Relaxed structures from a DFT study of interstitial C at the coincidence interface of tetragonal MoSi2(110) with Si-terminated 3C-SiC(111)

They can include metastable forms and reference structures, such as a clean host or a free molecule. Learned potentials proposed many of the starting structures, and made any amorphous part.

A periodic cell (27 Mo and 54 Si atoms), relaxed in r2SCAN:
81
Lattice="9.6053 0 0 0 9.6053 0 4.8027 4.8027 11.7272" pbc="T T T"
Mo -0.001 0 0
Mo 3.201 0.001 0.001
Mo 6.403 0.001 0.001
Mo -0.001 3.202 0.001
Mo 3.201 3.202 0.001
Mo 6.403 3.202 0
Mo -0.001 6.404 0.001
Mo 3.201 6.404 0
Mo 6.403 6.404 0
Si 1.6 1.602 1.289
Si 4.802 1.602 1.289
Si 8.004 1.602 1.288
Si 1.6 4.804 1.289
Si 4.802 4.804 1.288
Si 8.004 4.804 1.289
Si 1.6 8.006 1.288
Si 4.802 8.006 1.289
Si 8.003 8.005 1.288
Si 3.201 3.203 2.621
Si 6.403 3.203 2.621
Si 9.605 3.203 2.622
Si 3.201 6.404 2.621
Si 6.403 6.404 2.621
Si 9.605 6.404 2.621
Si 3.201 9.606 2.621
Si 6.403 9.606 2.621
Si 9.605 9.606 2.621
Mo 1.6 1.602 3.909
Mo 4.802 1.602 3.91
Mo 8.004 1.602 3.909
Mo 1.6 4.804 3.91
Mo 4.802 4.804 3.909
Mo 8.004 4.804 3.91
Mo 1.6 8.005 3.909
Mo 4.802 8.006 3.91
Mo 8.004 8.005 3.909
Si 3.201 3.203 5.198
Si 6.403 3.203 5.198
Si 9.605 3.203 5.198
Si 3.201 6.404 5.197
Si 6.403 6.404 5.198
Si 9.605 6.404 5.198
Si 3.201 9.606 5.198
Si 6.403 9.606 5.198
Si 9.605 9.606 5.197
Si 4.803 4.803 6.53
Si 8.004 4.803 6.53
Si 11.206 4.803 6.53
Si 4.803 8.005 6.531
Si 8.004 8.005 6.53
Si 11.206 8.005 6.53
Si 4.803 11.207 6.53
Si 8.004 11.206 6.53
Si 11.206 11.207 6.53
Mo 3.202 3.202 7.818
Mo 6.404 3.202 7.819
Mo 9.605 3.202 7.819
Mo 3.202 6.404 7.819
Mo 6.403 6.404 7.819
Mo 9.605 6.404 7.819
Mo 3.202 9.606 7.819
Mo 6.404 9.605 7.819
Mo 9.605 9.605 7.818
Si 4.802 4.803 9.106
Si 8.004 4.804 9.107
Si 11.205 4.803 9.107
Si 4.802 8.005 9.107
Si 8.004 8.005 9.107
Si 11.206 8.005 9.107
Si 4.802 11.207 9.107
Si 8.004 11.207 9.107
Si 11.206 11.207 9.107
Si 6.403 6.404 10.439
Si 9.605 6.404 10.44
Si 12.807 6.404 10.439
Si 6.403 9.605 10.44
Si 9.605 9.605 10.439
Si 12.807 9.606 10.44
Si 6.404 12.807 10.439
Si 9.605 12.807 10.44
Si 12.807 12.807 10.439

A periodic cell (1 C, 27 Mo and 54 Si atoms), relaxed in r2SCAN:
82
Lattice="9.6053 0 0 0 9.6053 0 4.8027 4.8027 11.7272" pbc="T T T"
Mo 3.206 0.01 0.018
Mo 6.395 0.01 0.018
Mo 3.201 3.217 0.009
Mo 6.4 3.217 0.009
Mo 9.603 3.253 0.002
Mo 3.203 6.417 0.017
Mo 6.397 6.417 0.017
Si 1.58 1.621 1.282
Si 4.801 1.619 1.302
Si 8.02 1.621 1.282
Si 1.597 4.823 1.301
Si 4.8 4.804 1.302
Si 8.004 4.823 1.301
Si 4.8 8.015 1.31
C 9.604 8.253 1.251
Si 1.812 7.978 1.386
Si 7.79 7.978 1.385
Si 3.195 3.202 2.633
Si 6.407 3.202 2.632
Si 9.603 3.211 2.629
Si 3.218 6.374 2.669
Si 6.383 6.374 2.669
Si 9.603 6.356 2.73
Si 3.209 9.627 2.653
Si 6.392 9.627 2.653
Si 9.604 9.59 2.67
Mo 4.801 1.613 3.928
Mo 4.801 4.795 3.934
Mo 7.994 4.789 3.935
Mo 11.212 4.789 3.935
Mo 4.801 8.012 3.922
Mo 8.008 11.201 3.912
Mo 11.199 11.201 3.912
Mo 1.631 7.975 3.969
Mo 7.97 7.975 3.968
Si 3.196 3.198 5.215
Si 6.404 3.198 5.215
Si 9.603 3.198 5.212
Si 3.208 6.406 5.229
Si 6.393 6.406 5.229
Si 9.603 6.41 5.242
Si 3.201 9.612 5.217
Si 6.4 9.612 5.217
Si 9.603 9.577 5.225
Si 4.801 4.811 6.539
Si 8.003 4.807 6.545
Si 11.204 4.807 6.545
Si 4.801 8.016 6.542
Si 7.998 8.011 6.548
Si 11.208 8.011 6.548
Si 4.801 11.214 6.541
Si 8.005 11.209 6.537
Si 11.202 11.209 6.537
Mo 6.406 3.21 7.827
Mo 9.603 3.208 7.83
Mo 12.8 3.21 7.827
Mo 6.409 6.426 7.819
Mo 9.603 6.408 7.837
Mo 12.797 6.426 7.818
Mo 6.405 9.62 7.828
Mo 9.603 9.621 7.835
Mo 12.802 9.62 7.829
Si 4.8 4.831 9.067
Si 8.008 4.826 9.11
Si 11.198 4.826 9.11
Si 4.801 8.027 9.109
Si 8.002 8.024 9.114
Si 11.204 8.024 9.114
Si 4.8 11.223 9.108
Si 8.006 11.213 9.111
Si 11.2 11.213 9.111
Si 6.428 6.44 10.421
Si 9.603 6.428 10.449
Si 12.778 6.44 10.421
Si 6.4 9.639 10.446
Si 9.603 9.607 10.449
Si 12.806 9.639 10.446
Si 6.444 12.841 10.407
Si 9.603 12.825 10.446
Si 12.762 12.841 10.407
Mo 4.8 4.92 11.578
Mo 4.8 11.271 11.704

A periodic cell (1 C, 27 Mo and 54 Si atoms), relaxed in r2SCAN:
82
Lattice="9.6053 0 0 0 9.6053 0 4.8027 4.8027 11.7272" pbc="T T T"
Mo 3.244 0.011 0.013
Mo 3.208 3.215 0.006
Mo 3.207 6.413 0.006
Mo 6.459 9.616 0.038
Mo 0.108 9.616 0.165
Si 1.628 1.639 1.321
Si 4.826 1.611 1.296
Si 8.028 1.655 1.335
Si 1.616 4.814 1.293
Si 4.795 4.814 1.294
Si 8.013 4.814 1.296
Si 1.628 7.989 1.322
Si 4.826 8.017 1.296
Si 8.029 7.973 1.336
Si 3.212 3.213 2.628
Si 6.401 3.217 2.631
Si 9.619 3.219 2.633
Si 3.212 6.415 2.628
Si 6.401 6.411 2.631
Si 9.619 6.409 2.633
Si 3.214 9.617 2.633
Si 6.411 9.616 2.634
Si 9.624 9.616 2.675
Mo 1.614 1.62 3.924
Mo 4.807 1.615 3.914
Mo 8.003 1.617 3.915
Mo 4.809 4.814 3.908
Mo 8.001 4.814 3.913
Mo 11.201 4.814 3.905
Mo 1.614 8.008 3.924
Mo 4.808 8.012 3.914
Mo 8.003 8.011 3.915
Si 3.199 3.209 5.194
Si 6.396 3.215 5.205
Si 9.6 3.214 5.197
Si 3.199 6.419 5.194
Si 6.396 6.413 5.205
Si 9.6 6.414 5.197
Si 3.204 9.617 5.2
Si 6.402 9.617 5.202
Si 9.603 9.617 5.203
Si 4.764 4.814 6.517
Si 7.99 4.814 6.53
Si 11.203 4.814 6.5
Si 4.8 8.017 6.525
Si 7.991 8.013 6.527
Si 11.199 8.024 6.513
Si 4.8 11.216 6.525
Si 7.991 11.22 6.527
Si 11.199 11.209 6.513
Mo 6.389 3.219 7.83
Mo 9.582 3.205 7.807
Mo 6.389 6.409 7.83
Mo 9.582 6.423 7.807
Mo 12.768 6.447 7.774
Mo 6.405 9.617 7.815
Mo 9.588 9.617 7.808
Mo 12.805 9.617 7.82
Mo 12.768 12.786 7.774
Si 11.148 4.814 9.012
Si 4.778 4.814 9.072
Si 8.004 4.814 9.114
Si 4.815 8.025 9.089
Si 7.995 8.011 9.11
Si 11.167 8.034 9.073
Si 4.815 11.208 9.089
Si 7.995 11.223 9.11
Si 11.167 11.199 9.073
Si 9.615 6.413 10.441
Si 12.771 6.628 10.356
Si 6.412 9.617 10.44
Si 9.597 9.617 10.44
Si 12.808 9.617 10.432
Si 12.771 12.606 10.357
Si 9.615 12.82 10.441
C 13.047 4.814 10.491
Si 6.414 6.397 10.46
Si 6.414 12.836 10.46
Mo 4.803 8.022 11.724
Mo 11.21 8.019 11.725
Mo 4.802 11.211 11.724
Mo 11.21 11.213 11.725

A periodic cell (1 C, 27 Mo and 54 Si atoms), relaxed in r2SCAN:
82
Lattice="9.6053 0 0 0 9.6053 0 4.8027 4.8027 11.7272" pbc="T T T"
Mo 9.541 3.081 0.95
Mo 9.54 9.482 0.892
Mo 3.138 3.078 0.964
Mo 6.337 3.078 0.964
Mo 3.141 6.275 0.962
Mo 6.335 6.275 0.962
Mo 9.54 6.279 0.953
Mo 3.14 9.479 0.951
Mo 6.336 9.479 0.951
Si 1.556 1.503 2.233
Si 4.738 1.477 2.247
Si 7.92 1.504 2.233
Si 1.535 4.675 2.247
Si 7.941 4.675 2.247
Si 1.592 7.836 2.215
Si 7.883 7.835 2.214
Si 4.738 7.884 2.247
Si 4.738 4.676 2.257
Si 9.538 9.361 3.186
Si 3.136 3.077 3.58
Si 6.339 3.077 3.58
Si 9.54 3.088 3.56
Si 3.142 6.275 3.585
Si 6.334 6.275 3.585
Si 9.54 6.266 3.562
Si 3.149 9.49 3.561
Si 6.326 9.49 3.561
Mo 4.738 4.679 4.871
Mo 7.943 4.687 4.871
Mo 11.138 4.687 4.871
Mo 4.737 7.883 4.871
Mo 7.949 7.898 4.871
Mo 11.132 7.899 4.872
C 9.54 9.562 4.873
Mo 4.738 11.078 4.871
Mo 7.928 11.102 4.87
Mo 11.154 11.103 4.871
Si 3.136 3.076 6.162
Si 6.34 3.076 6.162
Si 9.541 3.087 6.182
Si 3.142 6.274 6.158
Si 6.334 6.275 6.158
Si 9.54 6.264 6.181
Si 3.149 9.49 6.181
Si 6.327 9.49 6.181
Si 9.545 9.348 6.558
Si 4.738 4.676 7.485
Si 7.941 4.675 7.495
Si 11.14 4.675 7.495
Si 7.881 7.835 7.529
Si 11.2 7.834 7.529
Si 4.738 7.884 7.495
Si 4.738 11.082 7.496
Si 7.921 11.107 7.508
Si 11.16 11.108 7.509
Mo 6.335 6.274 8.78
Mo 9.541 6.278 8.789
Mo 12.747 6.274 8.78
Mo 6.336 9.479 8.792
Mo 12.745 9.479 8.792
Mo 6.338 12.683 8.779
Mo 9.541 12.686 8.793
Mo 12.744 12.683 8.779
Mo 9.54 9.482 8.851
Si 4.738 4.673 10.042
Si 7.94 4.677 10.069
Si 11.142 4.677 10.069
Si 4.738 7.879 10.07
Si 7.932 7.872 10.088
Si 11.149 7.872 10.088
Si 4.738 11.082 10.068
Si 7.931 11.09 10.081
Si 11.15 11.09 10.081
Si 6.347 6.288 11.388
Si 9.54 6.28 11.402
Si 12.733 6.288 11.388
Si 6.339 9.48 11.401
Si 9.54 9.477 11.428
Si 12.742 9.48 11.401
Si 6.347 12.675 11.382
Si 9.54 12.682 11.399
Si 12.734 12.675 11.382

A periodic cell (1 C, 27 Mo and 54 Si atoms), relaxed in r2SCAN:
82
Lattice="9.6053 0 0 0 9.6053 0 4.8027 4.8027 11.7272" pbc="T T T"
Mo 0.011 0.005 0.003
Mo 3.193 3.194 0.002
Mo 6.397 3.194 0.002
Mo 9.592 3.195 0.002
Mo 0.009 6.385 0.004
Mo 3.2 6.399 0.002
Mo 6.412 6.405 0.001
Mo 3.201 9.594 0.002
Mo 6.412 9.588 0.001
Si 1.591 1.592 1.293
Si 4.789 1.597 1.289
Si 8.003 1.605 1.312
Si 1.591 4.795 1.293
Si 4.789 4.79 1.289
Si 8.003 4.783 1.312
Si 1.602 7.997 1.313
Si 4.78 7.997 1.311
Si 7.886 7.991 1.687
Si 3.19 3.194 2.616
Si 6.398 3.194 2.626
Si 9.596 3.194 2.627
Si 3.189 6.398 2.626
Si 9.624 6.375 2.641
Si 3.19 9.596 2.626
Si 9.623 9.618 2.64
Si 6.349 6.341 2.658
Si 6.352 9.651 2.657
Mo 4.789 4.791 3.911
Mo 7.993 4.792 3.923
Mo 11.198 4.793 3.91
Mo 4.792 7.997 3.92
Mo 11.2 7.997 3.924
Mo 4.789 11.202 3.911
Mo 7.993 11.201 3.923
Mo 11.198 11.2 3.91
Mo 7.995 7.997 3.982
Si 3.188 3.194 5.172
Si 6.393 3.194 5.201
Si 9.596 3.194 5.199
Si 3.192 6.396 5.199
Si 6.386 6.388 5.218
Si 9.604 6.387 5.212
Si 3.192 9.598 5.199
Si 6.386 9.606 5.218
Si 9.604 9.606 5.212
Si 4.801 4.804 6.519
Si 7.993 4.795 6.532
Si 11.188 4.803 6.512
Si 4.793 7.997 6.532
Si 11.195 7.997 6.53
Si 4.801 11.19 6.519
Si 7.993 11.199 6.532
Si 11.188 11.191 6.513
Si 7.989 7.997 6.559
Mo 3.193 3.194 7.749
Mo 6.394 6.397 7.822
Mo 9.59 6.401 7.82
Mo 12.796 6.399 7.809
Mo 6.394 9.597 7.822
Mo 9.59 9.594 7.82
Mo 12.796 9.595 7.809
Mo 6.397 12.8 7.808
Mo 9.594 12.8 7.811
Si 4.819 4.813 9.092
Si 7.991 4.793 9.105
Si 11.149 4.855 9.071
Si 4.793 7.997 9.105
Si 7.992 7.997 9.115
Si 11.2 7.997 9.105
Si 11.15 11.139 9.071
Si 4.818 11.181 9.092
Si 7.991 11.2 9.105
Si 12.658 12.802 10.041
Si 6.393 6.395 10.439
Si 9.591 6.401 10.443
Si 12.807 6.408 10.419
Si 6.393 9.599 10.439
Si 9.591 9.593 10.443
Si 12.807 9.586 10.42
Si 6.403 12.8 10.419
Si 9.58 12.8 10.419
C 12.877 12.801 11.726

A periodic cell (37 C, 24 Mo and 84 Si atoms), relaxed in r2SCAN with the first 30 atoms held:
145
Lattice="9.0347 0 0 4.4959 7.8367 0 -0.4958 0.0552 24.0466" pbc="T T T"
Si 1.462 2.623 20.817
Si 4.448 2.596 20.824
Si 2.939 5.212 20.77
Si 4.48 7.847 20.835
Si 7.48 7.832 20.814
Si 10.461 7.825 20.773
Si 7.458 2.603 20.939
Si 5.952 5.205 20.933
Si 8.965 5.215 20.911
C 11.989 6.964 21.324
C 2.941 1.724 21.387
C 5.919 1.68 21.503
C 4.384 4.33 21.497
C 7.455 4.339 21.492
C 10.521 4.354 21.494
C 8.992 6.992 21.493
C 9.02 1.738 21.565
C 5.98 6.989 21.563
Si 11.907 6.914 23.203
Si 2.877 1.684 23.277
Si 9.576 2.962 23.502
Mo 2.838 4.301 23.549
Si 7.32 6.858 23.499
Mo 5.127 0.347 23.55
Mo 0.604 0.367 23.583
Si 7.329 1.659 23.645
Si 5.136 2.99 23.623
Si 5.071 5.556 23.643
Mo 7.377 4.29 23.733
Si 9.638 5.598 23.667
Si 2.193 0.934 1.698
Si 2.22 3.551 1.723
Si 4.468 7.484 1.696
Si 8.974 7.491 1.722
Si 6.711 0.912 1.759
Mo 4.455 2.244 1.767
Mo 8.982 2.249 1.801
Si 6.724 3.557 1.815
Si 4.421 4.862 1.758
Si 8.975 4.861 1.817
Mo 6.712 6.167 1.801
Mo 11.234 6.169 1.8
Mo 1.067 0.269 4.021
Mo 5.583 0.274 4.021
Si 3.329 1.581 3.992
Si 7.853 1.583 4.01
Si 5.559 2.872 4.009
Si 10.087 2.875 4.015
Mo 3.314 4.184 4.024
Mo 7.833 4.189 4.05
Si 5.579 5.501 4.004
Si 10.108 5.507 4.008
Si 7.818 6.799 4.01
Si 12.335 6.797 4.014
Si 2.166 0.899 6.256
Si 6.695 0.904 6.265
Mo 4.439 2.207 6.259
Mo 8.96 2.204 6.277
Si 2.18 3.525 6.266
Si 6.707 3.522 6.288
Si 4.414 4.818 6.267
Si 8.94 4.814 6.286
Mo 6.681 6.133 6.27
Mo 11.198 6.138 6.266
Si 4.429 7.441 6.255
Si 8.953 7.44 6.258
Mo 1.016 0.242 8.519
Mo 5.562 0.241 8.509
Si 3.298 1.555 8.465
Si 5.554 2.851 8.532
Mo 7.817 4.133 8.533
Mo 3.28 4.155 8.489
Si 5.549 5.455 8.512
Si 7.787 6.745 8.488
Si 12.313 6.761 8.545
Si 7.825 1.557 8.555
Si 10.037 2.857 8.57
Si 10.084 5.452 8.557
Si 2.064 1.111 10.574
Mo 4.382 2.217 10.64
Si 8.993 7.192 10.59
Si 4.438 4.777 10.702
Mo 6.655 6.044 10.653
Mo 11.229 6.112 10.722
Si 6.619 0.884 10.781
Si 6.614 3.521 10.824
Mo 8.926 2.181 10.907
Si 2.199 3.562 10.86
Si 4.439 7.367 10.856
Si 8.928 4.791 11
C 3.218 0.186 11.574
Si 4.503 2.659 13.165
Si 2.955 5.295 13.187
Si 6.073 5.332 13.195
Si 10.554 7.842 13.241
Si 0.049 0.086 13.316
Si 1.467 2.66 13.305
Si 7.547 2.685 13.283
Si 9.002 5.222 13.326
Si 3.058 0.083 13.367
C 4.516 4.43 13.801
C 3.003 1.824 13.936
C 6.027 1.775 13.857
C 10.532 4.395 13.939
C 6.04 7.049 13.948
C 9.045 6.988 13.916
C 12.07 7.026 13.907
C 9.024 1.8 13.993
C 7.497 4.395 13.974
Si 4.501 4.398 15.737
Si 2.994 1.796 15.798
Si 6.014 1.773 15.774
Si 7.497 4.381 15.827
Si 10.519 4.379 15.815
Si 6.007 7.009 15.822
Si 9.018 6.987 15.805
Si 12.037 7.005 15.806
Si 9.019 1.784 15.862
C 4.5 0.902 16.406
C 7.51 0.903 16.449
C 3.002 3.525 16.422
C 5.988 3.51 16.434
C 4.502 6.125 16.427
C 10.522 6.123 16.425
C 1.501 0.912 16.454
C 9.005 3.523 16.478
C 7.506 6.12 16.458
Si 1.484 0.892 18.321
Si 4.486 0.885 18.292
Si 7.498 0.887 18.329
Si 2.979 3.502 18.298
Si 5.982 3.497 18.34
Si 4.48 6.11 18.316
Si 7.483 6.096 18.348
Si 10.493 6.105 18.305
Si 8.982 3.504 18.36
C 1.463 2.634 18.946
C 4.476 2.62 18.944
C 2.966 5.235 18.908
C 7.479 7.839 18.942
C 10.48 7.846 18.908
C 7.482 2.607 19.009
C 5.962 5.238 19.002
C 8.997 5.242 18.998
C 4.482 7.857 18.951

A periodic cell (37 C, 24 Mo and 84 Si atoms), relaxed in r2SCAN with the first 30 atoms held:
145
Lattice="9.0347 0 0 4.4959 7.8367 0 -0.4958 0.0552 24.0466" pbc="T T T"
Si 1.462 2.623 20.817
Si 4.448 2.596 20.824
Si 2.939 5.212 20.77
Si 4.48 7.847 20.835
Si 7.48 7.832 20.814
Si 10.461 7.825 20.773
Si 7.458 2.603 20.939
Si 5.952 5.205 20.933
Si 8.965 5.215 20.911
C 11.989 6.964 21.324
C 2.941 1.724 21.387
C 5.919 1.68 21.503
C 4.384 4.33 21.497
C 7.455 4.339 21.492
C 10.521 4.354 21.494
C 8.992 6.992 21.493
C 9.02 1.738 21.565
C 5.98 6.989 21.563
Si 11.907 6.914 23.203
Si 2.877 1.684 23.277
Si 9.576 2.962 23.502
Mo 2.838 4.301 23.549
Si 7.32 6.858 23.499
Mo 5.127 0.347 23.55
Mo 0.604 0.367 23.583
Si 7.329 1.659 23.645
Si 5.136 2.99 23.623
Si 5.071 5.556 23.643
Mo 7.377 4.29 23.733
Si 9.638 5.598 23.667
Si 2.174 0.977 1.697
Si 2.201 3.597 1.723
Si 4.449 7.527 1.697
Si 8.953 7.535 1.721
Si 6.689 0.957 1.759
Mo 4.435 2.288 1.767
Mo 8.963 2.292 1.801
Si 6.703 3.603 1.816
Si 4.402 4.909 1.757
Si 8.955 4.907 1.816
Mo 6.694 6.21 1.8
Mo 11.214 6.217 1.798
Mo 1.028 0.357 4.021
Mo 5.543 0.357 4.021
Si 3.29 1.666 3.993
Si 7.811 1.667 4.004
Si 5.52 2.958 4.01
Si 10.051 2.963 4.011
Mo 3.278 4.272 4.02
Mo 7.795 4.275 4.048
Si 5.543 5.59 4.007
Si 10.07 5.594 4.007
Si 7.777 6.885 4.012
Si 12.299 6.884 4.016
Si 2.112 1.024 6.261
Si 6.635 1.025 6.266
Mo 4.377 2.339 6.258
Mo 8.902 2.329 6.267
Si 2.127 3.652 6.262
Si 6.647 3.652 6.284
Si 4.367 4.946 6.259
Si 8.882 4.948 6.282
Mo 6.624 6.267 6.272
Mo 11.149 6.255 6.265
Si 4.376 7.565 6.266
Si 8.895 7.567 6.262
Mo 0.965 0.376 8.539
Mo 5.489 0.405 8.489
Si 3.218 1.695 8.489
Si 7.749 1.711 8.534
Si 5.476 3.013 8.519
Si 9.952 3.003 8.498
Mo 3.205 4.316 8.498
Mo 7.727 4.328 8.508
Si 5.486 5.617 8.541
Si 7.732 6.901 8.537
Si 9.994 5.653 8.557
Si 12.243 6.931 8.551
Mo 4.303 2.375 10.641
Si 10.977 3.906 10.595
Si 2.209 0.846 10.682
Si 6.564 1.101 10.72
Mo 8.792 2.377 10.707
Mo 11.13 6.334 10.733
Si 6.583 3.632 10.792
Si 4.33 4.968 10.771
Mo 6.601 6.243 10.778
Si 8.899 7.605 10.771
Si 4.348 7.572 10.896
Si 8.821 5.013 11.005
C 1.936 2.393 11.575
Si 4.566 2.53 13.173
Si 7.626 2.603 13.243
Si 2.992 5.216 13.209
Si 6.08 5.221 13.232
Si 10.563 7.731 13.204
Si 9.037 5.131 13.323
Si 7.501 7.718 13.285
Si 4.55 7.818 13.336
Si 1.627 2.537 13.372
C 6.099 1.675 13.826
C 4.536 4.314 13.816
C 10.577 4.294 13.925
C 9.046 6.894 13.897
C 12.075 6.935 13.925
C 3.102 1.63 13.952
C 9.112 1.718 13.954
C 7.529 4.305 13.97
C 6.01 6.922 14.003
Si 4.521 4.32 15.75
Si 3.05 1.678 15.806
Si 6.053 1.698 15.756
Si 9.061 1.718 15.835
Si 7.521 4.314 15.824
Si 10.546 4.312 15.806
Si 9.024 6.922 15.797
Si 12.051 6.936 15.816
Si 6.014 6.93 15.857
C 4.551 0.825 16.425
C 7.549 0.843 16.439
C 3.022 3.435 16.406
C 6.014 3.438 16.428
C 4.507 6.049 16.447
C 10.532 6.057 16.419
C 1.529 0.842 16.46
C 9.031 3.459 16.466
C 7.522 6.053 16.467
Si 4.511 0.842 18.299
Si 7.519 0.85 18.323
Si 1.499 0.852 18.324
Si 2.991 3.455 18.291
Si 5.997 3.455 18.338
Si 4.486 6.066 18.325
Si 10.501 6.066 18.303
Si 8.997 3.465 18.353
Si 7.495 6.056 18.353
C 1.474 2.598 18.945
C 4.489 2.584 18.943
C 2.971 5.193 18.906
C 7.495 7.804 18.945
C 10.502 7.809 18.91
C 7.496 2.573 19.007
C 5.972 5.202 19.004
C 9.008 5.206 18.999
C 4.495 7.821 18.953

A periodic cell (37 C, 24 Mo and 84 Si atoms), relaxed in r2SCAN with the first 30 atoms held:
145
Lattice="9.0347 0 0 4.4959 7.8367 0 -0.4958 0.0552 24.0466" pbc="T T T"
Si 1.462 2.623 20.817
Si 4.448 2.596 20.824
Si 2.939 5.212 20.77
Si 4.48 7.847 20.835
Si 7.48 7.832 20.814
Si 10.461 7.825 20.773
Si 7.458 2.603 20.939
Si 5.952 5.205 20.933
Si 8.965 5.215 20.911
C 11.989 6.964 21.324
C 2.941 1.724 21.387
C 5.919 1.68 21.503
C 4.384 4.33 21.497
C 7.455 4.339 21.492
C 10.521 4.354 21.494
C 8.992 6.992 21.493
C 9.02 1.738 21.565
C 5.98 6.989 21.563
Si 11.907 6.914 23.203
Si 2.877 1.684 23.277
Si 9.576 2.962 23.502
Mo 2.838 4.301 23.549
Si 7.32 6.858 23.499
Mo 5.127 0.347 23.55
Mo 0.604 0.367 23.583
Si 7.329 1.659 23.645
Si 5.136 2.99 23.623
Si 5.071 5.556 23.643
Mo 7.377 4.29 23.733
Si 9.638 5.598 23.667
Si 2.231 0.966 1.69
Si 2.259 3.585 1.726
Si 4.507 7.517 1.704
Si 9.011 7.524 1.726
Si 6.748 0.945 1.761
Mo 4.495 2.279 1.772
Mo 9.023 2.283 1.8
Si 6.761 3.59 1.819
Si 4.46 4.895 1.76
Si 9.012 4.894 1.811
Mo 6.752 6.202 1.8
Mo 11.277 6.205 1.793
Mo 1.145 0.337 4.027
Mo 5.658 0.338 4.022
Si 3.404 1.645 4.001
Si 7.928 1.646 4.012
Si 5.634 2.937 4.007
Si 10.166 2.942 4.007
Mo 3.392 4.252 4.025
Mo 7.911 4.255 4.045
Si 5.656 5.569 4.012
Si 10.185 5.573 4.007
Si 7.892 6.865 4.008
Si 12.413 6.864 4.012
Si 2.279 0.995 6.269
Si 6.804 0.995 6.264
Mo 4.551 2.304 6.262
Mo 9.067 2.312 6.273
Si 2.294 3.622 6.273
Si 6.819 3.624 6.275
Si 4.528 4.915 6.264
Si 9.058 4.92 6.267
Mo 6.801 6.224 6.276
Mo 11.311 6.233 6.269
Si 4.546 7.537 6.269
Si 9.06 7.537 6.265
Mo 1.181 0.353 8.518
Mo 5.712 0.366 8.515
Si 3.449 1.669 8.514
Si 7.984 1.671 8.506
Si 5.694 2.983 8.486
Mo 3.429 4.277 8.495
Mo 7.97 4.296 8.526
Si 5.685 5.619 8.529
Si 7.941 6.897 8.534
Si 12.454 6.87 8.548
Si 10.219 2.958 8.552
Si 10.222 5.588 8.567
Si 6.712 3.897 10.619
Si 6.931 0.84 10.659
Si 2.332 1.042 10.731
Mo 9.146 2.307 10.722
Mo 4.62 2.369 10.652
Mo 11.323 6.203 10.736
Si 2.347 3.581 10.801
Si 4.506 4.965 10.758
Mo 6.802 6.316 10.77
Si 9.088 7.588 10.784
Si 9.084 4.965 10.947
Si 4.579 7.523 10.938
C 6.989 2.405 11.589
Si 4.363 2.542 13.173
Si 1.303 2.58 13.23
Si 2.848 5.208 13.201
Si 5.949 5.237 13.242
Si 7.333 7.7 13.203
Si 8.9 5.109 13.301
Si 10.391 7.731 13.268
Si 7.298 2.531 13.389
Si 4.381 7.809 13.36
C 2.835 1.66 13.803
C 4.396 4.321 13.816
C 10.425 4.295 13.933
C 8.87 6.875 13.883
C 11.912 6.925 13.949
C 5.821 1.632 13.969
C 8.857 1.713 13.961
C 7.381 4.285 13.952
C 5.861 6.93 13.996
Si 2.88 1.687 15.73
Si 4.408 4.321 15.748
Si 5.88 1.678 15.827
Si 8.909 1.715 15.839
Si 7.403 4.309 15.827
Si 10.426 4.307 15.799
Si 5.891 6.932 15.849
Si 8.895 6.913 15.792
Si 11.923 6.93 15.831
C 1.395 0.846 16.44
C 4.371 0.817 16.422
C 2.909 3.428 16.384
C 5.899 3.438 16.443
C 4.395 6.047 16.448
C 10.409 6.051 16.425
C 7.412 0.836 16.462
C 8.917 3.455 16.469
C 7.401 6.046 16.463
Si 4.415 0.837 18.298
Si 7.444 0.846 18.335
Si 1.425 0.854 18.313
Si 2.924 3.449 18.28
Si 5.929 3.456 18.345
Si 4.419 6.065 18.325
Si 10.428 6.063 18.305
Si 8.928 3.463 18.355
Si 7.424 6.052 18.353
C 1.413 2.596 18.942
C 4.425 2.58 18.94
C 2.909 5.19 18.902
C 7.419 7.798 18.948
C 10.426 7.809 18.908
C 7.435 2.572 19.012
C 5.91 5.2 19.009
C 8.944 5.204 19
C 4.432 7.82 18.951
